Relaxed crystal structures

BaZn3V2O8(OH)2 (R-3m), relaxed in r2SCAN:
{"group": "R-3m", "cell": {"a": 5.941, "c": 20.94}, "sites": [["Ba", "3a", 0, 0, 0], ["Zn", "9d", 0.5, 0, 0.5], ["V", "6c", 0, 0, 0.4121], ["O", "6c", 0, 0, 0.2102], ["O", "6c", 0, 0, 0.3326], ["O", "18h", 0.1607, 0.8393, 0.562], ["H", "6c", 0, 0, 0.2577]]}

BaScO2(OH) (Pmc21), relaxed in r2SCAN:
{"group": "Pmc2_1", "cell": {"a": 4.246, "b": 5.641, "c": 6.387}, "sites": [["Ba", "2b", 0.5, 0.2448, 0.53], ["Sc", "2a", 0, 0.2744, -0.044], ["O", "2b", 0.5, 0.2511, -0.0501], ["O", "2a", 0, 0.0251, 0.2406], ["O", "2a", 0, 0.4992, 0.2118], ["H", "2a", 0, 0.1935, 0.2792]]}

Ba2CaTaO5(OH) (Cm), relaxed in r2SCAN:
{"group": "Cm", "cell": {"a": 8.334, "b": 8.672, "c": 5.917, "beta": 133.02}, "sites": [["Ba", "4b", 0, 0.247, 0], ["Ca", "2a", 0.0362, 0, 0.5463], ["Ta", "2a", 0.4988, 0, 0.4822], ["O", "2a", 0.2368, 0, 0.0601], ["O", "2a", 0.3583, 0, 0.6507], ["O", "2a", 0.7076, 0, 0.4292], ["O", "2a", 0.7994, 0, 0.0062], ["O", "4b", 0.0293, 0.2719, 0.5327], ["H", "2a", 0.6968, 0, 0.0324]]}

Ba2SrTaO5(OH) (P1), relaxed in r2SCAN:
{"group": "P1", "cell": {"a": 6.173, "b": 6.288, "c": 6.09, "alpha": 61.94, "beta": 59.25, "gamma": 59.23}, "sites": [["Ba", "1a", 0.26, 0.26, 0.24], ["Ba", "1a", 0.7436, 0.8045, 0.7494], ["Sr", "1a", 0.5115, 0.5521, 0.494], ["Ta", "1a", -0.0153, 0.0108, 0.0233], ["O", "1a", -0.13, -0.273, 0.1898], ["O", "1a", 0.2929, -0.0987, -0.2961], ["O", "1a", -0.2783, 0.2059, 0.2839], ["O", "1a", 0.1577, 0.3456, -0.2106], ["O", "1a", 0.2551, -0.1418, 0.1936], ["O", "1a", -0.2539, 0.2133, -0.1895], ["H", "1a", 0.2863, 0.2263, -0.3178]]}

Ba2CaNbO5(OH) (Cm), relaxed in r2SCAN:
{"group": "Cm", "cell": {"a": 8.329, "b": 8.668, "c": 5.954, "beta": 133.16}, "sites": [["Ba", "4b", 0, 0.2469, 0], ["Ca", "2a", 0.036, 0, 0.5462], ["Nb", "2a", 0.4982, 0, 0.4804], ["O", "2a", 0.2362, 0, 0.0605], ["O", "2a", 0.3629, 0, 0.6575], ["O", "2a", 0.7102, 0, 0.4367], ["O", "2a", 0.8061, 0, 0.0148], ["O", "4b", 0.0304, 0.2722, 0.5369], ["H", "2a", 0.6903, 0, 0.0155]]}

NaBa2WO5(OH) (Cm), relaxed in r2SCAN:
{"group": "Cm", "cell": {"a": 8.278, "b": 8.616, "c": 5.717, "beta": 132.09}, "sites": [["Ba", "4b", 0, 0.2417, 0], ["Na", "2a", 0.0562, 0, 0.5696], ["W", "2a", 0.5104, 0, 0.5046], ["O", "2a", 0.268, 0, 0.0871], ["O", "2a", 0.368, 0, 0.6588], ["O", "2a", 0.7297, 0, 0.4797], ["O", "2a", 0.8028, 0, 0.0297], ["O", "4b", 0.044, 0.2801, 0.5575], ["H", "2a", 0.7429, 0, 0.128]]}

Ba2SrNbO5(OH) (P1), relaxed in r2SCAN:
{"group": "P1", "cell": {"a": 6.172, "b": 6.282, "c": 6.086, "alpha": 62.26, "beta": 59.76, "gamma": 59.16}, "sites": [["Ba", "1a", 0.26, 0.26, 0.24], ["Ba", "1a", 0.7397, 0.8048, 0.7538], ["Sr", "1a", 0.5095, 0.5517, 0.4971], ["Nb", "1a", -0.0176, 0.0084, 0.0282], ["O", "1a", -0.1307, -0.2741, 0.193], ["O", "1a", 0.2896, -0.0935, -0.2962], ["O", "1a", -0.2727, 0.2041, 0.2857], ["O", "1a", 0.1582, 0.3533, -0.2121], ["O", "1a", 0.2614, -0.1415, 0.1884], ["O", "1a", -0.2571, 0.2146, -0.1839], ["H", "1a", 0.2737, 0.2238, -0.3086]]}

KBa2WO5(OH) (P1), relaxed in r2SCAN:
{"group": "P1", "cell": {"a": 6.138, "b": 6.65, "c": 6.003, "alpha": 62.25, "beta": 57.42, "gamma": 58.68}, "sites": [["Ba", "1a", 0.26, 0.26, 0.24], ["Ba", "1a", 0.7683, 0.8186, 0.7246], ["K", "1a", 0.5282, 0.5641, 0.48], ["W", "1a", 0.0069, 0.0149, 0.0034], ["O", "1a", -0.0826, -0.257, 0.1721], ["O", "1a", 0.3165, -0.0772, -0.3142], ["O", "1a", -0.2682, 0.1981, 0.2637], ["O", "1a", 0.14, 0.3524, -0.219], ["O", "1a", 0.2629, -0.0989, 0.1636], ["O", "1a", -0.222, 0.1824, -0.1989], ["H", "1a", 0.3194, 0.273, -0.3438]]}

Ba2YTiO5(OH) (Cm), relaxed in r2SCAN:
{"group": "Cm", "cell": {"a": 8.274, "b": 8.452, "c": 6.067, "beta": 134.68}, "sites": [["Ba", "4b", 0, 0.2438, 0], ["Y", "2a", 0.0203, 0, 0.5203], ["Ti", "2a", 0.4887, 0, 0.4494], ["O", "2a", 0.235, 0, 0.0291], ["O", "2a", 0.3317, 0, 0.603], ["O", "2a", 0.7158, 0, 0.4483], ["O", "2a", 0.7759, 0, -0.0053], ["O", "4b", 0.009, 0.2675, 0.4974], ["H", "2a", 0.6174, 0, -0.1023]]}

Ba2SrNbO5(OH) (P21), relaxed in r2SCAN:
{"group": "P2_1", "cell": {"a": 6.133, "b": 6.112, "c": 8.975, "beta": 87.53}, "sites": [["Ba", "2a", 0.2609, 0.0395, 0.0073], ["Ba", "2a", 0.2234, -0.025, 0.4967], ["Sr", "2a", 0.7447, -0.0092, 0.259], ["Nb", "2a", 0.7365, -0.0068, 0.7271], ["O", "2a", 0.8288, -0.0067, 0.9832], ["O", "2a", 0.6541, 0.0116, 0.5271], ["O", "2a", 0.5557, 0.2384, 0.8152], ["O", "2a", -0.0541, -0.2493, 0.706], ["O", "2a", 0.9838, 0.2031, 0.6961], ["O", "2a", 0.5063, -0.2099, 0.8022], ["H", "2a", 0.7131, 0.1009, 0.9803]]}

Ba2SrNbO5(OH) (Cm), relaxed in r2SCAN:
{"group": "Cm", "cell": {"a": 8.436, "b": 8.982, "c": 5.913, "beta": 131.51}, "sites": [["Ba", "4b", 0, 0.2302, 0], ["Sr", "2a", 0.4802, 0, 0.4836], ["Nb", "2a", 0.932, 0, 0.4284], ["O", "2a", 0.142, 0, 0.3769], ["O", "2a", 0.2587, 0, 0.9271], ["O", "2a", 0.6725, 0, 0.0228], ["O", "2a", 0.8293, 0, 0.6416], ["O", "4b", 0.4432, 0.2774, 0.4447], ["H", "2a", 0.3086, 0, 0.8193]]}
